Relaxed structures from a DFT study of CO2 adsorbed on amorphous Al2O3 with 7.2 F per nm²

They can include metastable forms and reference structures, such as a clean host or a free molecule. Learned potentials proposed many of the starting structures, and made any amorphous part.

A slab (Al36CF8H6O55), relaxed in r2SCAN+rVV10 with the first 52 atoms held:
106
Lattice="10.3634 0 0 -0.0736 10.699 0 0 0 28" pbc="T T F"
H 0.559 4.656 5
H 9.607 0.713 5.199
H 5.632 10.403 5.731
O 0.467 5.129 5.829
O 9.748 10.666 5.761
H 9.216 6.821 6.071
O 5.081 10.394 6.52
H 5.85 3.325 6.611
H 1.074 0.032 6.696
O 8.667 6.339 6.703
O 9.895 2.857 6.856
O 7.309 9.059 6.923
O 7.394 1.112 7.008
O 5.21 2.731 7.013
O 2.407 3.369 7.13
Al 9.449 4.684 7.081
Al 1.776 5.05 7.104
O 2.843 6.349 7.106
Al 8.641 10.293 7.097
O 1.708 0.529 7.281
Al 1.059 2.227 7.485
Al 5.694 1.061 7.626
O 7.882 4.029 7.639
O 9.609 8.793 7.656
Al 8.473 2.212 7.85
Al 5.698 9.097 7.78
Al 8.071 7.673 7.858
O 3.776 9.044 8.201
Al 3.864 3.176 8.336
O 0.419 4.942 8.326
O 9.387 0.712 8.424
Al 3.141 7.388 8.432
O 4.031 1.361 8.509
O 6.329 7.542 8.528
Al 2.936 10.63 8.5
O 5.972 10.427 8.972
Al 6.879 4.149 9.114
O 0.801 2.328 9.245
O 5.134 4.168 9.174
Al 10.305 8.272 9.16
O 1.593 7.613 9.329
O 9.011 7.104 9.36
O 7.605 2.534 9.503
O 2.728 4.054 9.619
Al 0.226 0.58 9.739
O 4.096 6.629 9.674
Al 0.954 4.024 9.782
O 1.936 10.629 9.955
O 7.274 5.504 10.122
Al 5.875 6.843 10.183
O 9.971 9.604 10.252
Al 4.009 4.947 10.604
Al 8.878 5.943 10.705
Al 5.892 10.092 10.682
O 10.068 4.606 10.89
Al 8.132 1.841 11.044
Al 1.989 7.237 11.04
O 9.811 1.268 11.227
O 6.342 8.377 11.209
O 7.014 0.56 11.468
O 2.482 5.627 11.53
O 5.215 5.715 11.642
O 0.304 7.431 11.651
Al 2.601 10.427 11.686
O 4.459 10.549 11.658
Al 10.074 9.138 11.902
O 2.768 8.525 11.979
O 8.052 3.241 12.113
O 2.3 1.425 12.329
O 5.22 2.491 12.3
O 8.612 5.897 12.533
O 0.9 10.177 12.587
Al 9.558 4.271 12.713
Al 0.45 1.198 12.751
Al 5.747 0.69 12.938
F 0.43 3.002 12.929
O 8.838 8.505 12.939
Al 7.053 8.488 12.956
Al 3.617 2.326 13.051
Al 6.635 3.16 13.197
Al 2.264 5.221 13.269
Al 9.974 6.96 13.347
Al 5.135 5.947 13.378
O 0.553 5.43 13.473
O 3.223 3.876 13.585
Al 2.763 8.137 13.721
O 6.593 9.993 13.68
O 6.487 7.054 13.807
O 3.471 6.519 13.856
O 9.52 1.169 14.04
O 6.177 4.644 13.997
F 4.271 1.03 14.057
O 6.824 1.676 14.076
F 1.061 7.872 14.152
Al 7.673 5.639 14.27
O 8.719 4.089 14.402
Al 7.919 0.39 14.668
F 3.426 9.304 14.654
F 9.01 6.73 14.856
Al 9.405 2.619 15.144
F 8.257 9.849 15.711
F 0.492 2.959 15.859
F 8.29 1.759 16.13
O 7.15 5.801 16.3
C 7.475 6.62 17.082
O 7.768 7.39 17.875

A slab (Al36CF8H6O55), relaxed in r2SCAN+rVV10 with the first 52 atoms held:
106
Lattice="10.3634 0 0 -0.0736 10.699 0 0 0 28" pbc="T T F"
H 0.559 4.656 5
H 9.607 0.713 5.199
H 5.632 10.403 5.731
O 0.467 5.129 5.829
O 9.748 10.666 5.761
H 9.216 6.821 6.071
O 5.081 10.394 6.52
H 5.85 3.325 6.611
H 1.074 0.032 6.696
O 8.667 6.339 6.703
O 9.895 2.857 6.856
O 7.309 9.059 6.923
O 7.394 1.112 7.008
O 5.21 2.731 7.013
O 2.407 3.369 7.13
Al 9.449 4.684 7.081
Al 1.776 5.05 7.104
O 2.843 6.349 7.106
Al 8.641 10.293 7.097
O 1.708 0.529 7.281
Al 1.059 2.227 7.485
Al 5.694 1.061 7.626
O 7.882 4.029 7.639
O 9.609 8.793 7.656
Al 8.473 2.212 7.85
Al 5.698 9.097 7.78
Al 8.071 7.673 7.858
O 3.776 9.044 8.201
Al 3.864 3.176 8.336
O 0.419 4.942 8.326
O 9.387 0.712 8.424
Al 3.141 7.388 8.432
O 4.031 1.361 8.509
O 6.329 7.542 8.528
Al 2.936 10.63 8.5
O 5.972 10.427 8.972
Al 6.879 4.149 9.114
O 0.801 2.328 9.245
O 5.134 4.168 9.174
Al 10.305 8.272 9.16
O 1.593 7.613 9.329
O 9.011 7.104 9.36
O 7.605 2.534 9.503
O 2.728 4.054 9.619
Al 0.226 0.58 9.739
O 4.096 6.629 9.674
Al 0.954 4.024 9.782
O 1.936 10.629 9.955
O 7.274 5.504 10.122
Al 5.875 6.843 10.183
O 9.971 9.604 10.252
Al 4.009 4.947 10.604
Al 8.878 5.943 10.705
Al 5.892 10.092 10.682
O 10.068 4.606 10.89
Al 8.132 1.841 11.044
Al 1.989 7.237 11.04
O 9.811 1.268 11.227
O 6.342 8.377 11.209
O 7.014 0.56 11.468
O 2.483 5.627 11.53
O 5.215 5.715 11.643
O 0.304 7.431 11.651
Al 2.602 10.426 11.686
O 4.459 10.549 11.658
Al 10.074 9.138 11.902
O 2.768 8.525 11.979
O 8.052 3.24 12.113
O 2.3 1.425 12.329
O 5.22 2.491 12.301
O 8.612 5.897 12.533
O 0.901 10.177 12.587
Al 9.558 4.271 12.713
Al 0.451 1.198 12.751
Al 5.747 0.69 12.938
F 0.43 3.002 12.928
O 8.838 8.505 12.939
Al 7.053 8.488 12.956
Al 3.617 2.326 13.052
Al 6.636 3.16 13.197
Al 2.264 5.221 13.269
Al 9.974 6.96 13.346
Al 5.136 5.947 13.378
O 0.553 5.43 13.473
O 3.223 3.876 13.585
Al 2.763 8.137 13.721
O 6.593 9.993 13.68
O 6.487 7.054 13.807
O 3.471 6.519 13.856
O 9.52 1.169 14.04
O 6.177 4.644 13.997
F 4.271 1.03 14.057
O 6.824 1.676 14.076
F 1.061 7.872 14.152
Al 7.673 5.639 14.27
O 8.719 4.089 14.401
Al 7.919 0.39 14.668
F 3.424 9.304 14.655
F 9.01 6.73 14.855
Al 9.405 2.619 15.143
F 8.257 9.849 15.711
F 0.493 2.959 15.857
F 8.29 1.759 16.13
O 7.153 5.799 16.301
C 7.477 6.618 17.083
O 7.769 7.388 17.877

A slab (Al36CF8H6O55), relaxed in r2SCAN+rVV10 with the first 52 atoms held:
106
Lattice="10.3634 0 0 -0.0736 10.699 0 0 0 28" pbc="T T F"
H 0.559 4.656 5
H 9.607 0.713 5.199
H 5.632 10.403 5.731
O 0.467 5.129 5.829
O 9.748 10.666 5.761
H 9.216 6.821 6.071
O 5.081 10.394 6.52
H 5.85 3.325 6.611
H 1.074 0.032 6.696
O 8.667 6.339 6.703
O 9.895 2.857 6.856
O 7.309 9.059 6.923
O 7.394 1.112 7.008
O 5.21 2.731 7.013
O 2.407 3.369 7.13
Al 9.449 4.684 7.081
Al 1.776 5.05 7.104
O 2.843 6.349 7.106
Al 8.641 10.293 7.097
O 1.708 0.529 7.281
Al 1.059 2.227 7.485
Al 5.694 1.061 7.626
O 7.882 4.029 7.639
O 9.609 8.793 7.656
Al 8.473 2.212 7.85
Al 5.698 9.097 7.78
Al 8.071 7.673 7.858
O 3.776 9.044 8.201
Al 3.864 3.176 8.336
O 0.419 4.942 8.326
O 9.387 0.712 8.424
Al 3.141 7.388 8.432
O 4.031 1.361 8.509
O 6.329 7.542 8.528
Al 2.936 10.63 8.5
O 5.972 10.427 8.972
Al 6.879 4.149 9.114
O 0.801 2.328 9.245
O 5.134 4.168 9.174
Al 10.305 8.272 9.16
O 1.593 7.613 9.329
O 9.011 7.104 9.36
O 7.605 2.534 9.503
O 2.728 4.054 9.619
Al 0.226 0.58 9.739
O 4.096 6.629 9.674
Al 0.954 4.024 9.782
O 1.936 10.629 9.955
O 7.274 5.504 10.122
Al 5.875 6.843 10.183
O 9.971 9.604 10.252
Al 4.009 4.947 10.604
Al 8.883 5.941 10.69
Al 5.888 10.094 10.682
O 10.069 4.607 10.884
Al 8.129 1.838 11.045
Al 1.983 7.241 11.045
O 9.81 1.27 11.225
O 6.339 8.379 11.205
O 7.017 0.552 11.473
O 2.474 5.629 11.528
O 5.211 5.705 11.651
O 0.302 7.431 11.662
Al 2.601 10.428 11.689
O 4.457 10.552 11.658
Al 10.068 9.136 11.904
O 2.762 8.528 11.988
O 8.047 3.248 12.099
O 2.304 1.425 12.335
O 5.229 2.494 12.305
O 8.616 5.895 12.508
O 0.895 10.179 12.587
Al 9.57 4.26 12.695
Al 0.45 1.201 12.751
Al 5.75 0.691 12.944
F 0.453 3.012 12.9
O 8.831 8.492 12.939
Al 3.624 2.332 13.05
Al 7.045 8.493 12.953
Al 6.644 3.159 13.207
Al 2.253 5.226 13.268
Al 5.104 5.934 13.391
Al 9.964 6.968 13.373
O 0.54 5.434 13.479
O 3.247 3.898 13.561
Al 2.744 8.146 13.732
O 6.578 9.986 13.694
O 6.478 7.038 13.765
O 3.449 6.528 13.861
O 9.521 1.194 14.029
O 6.177 4.647 14.025
F 4.275 1.038 14.058
O 6.834 1.674 14.07
Al 7.679 5.643 14.121
F 1.041 7.879 14.17
O 8.7 4.084 14.369
F 3.403 9.33 14.649
Al 7.92 0.402 14.7
F 8.926 6.685 14.861
Al 9.402 2.631 15.138
F 8.373 9.811 15.623
F 0.496 2.99 15.824
F 8.303 1.737 16.123
O 5.567 8.291 16.474
C 5.674 9.445 16.461
O 5.774 10.603 16.466
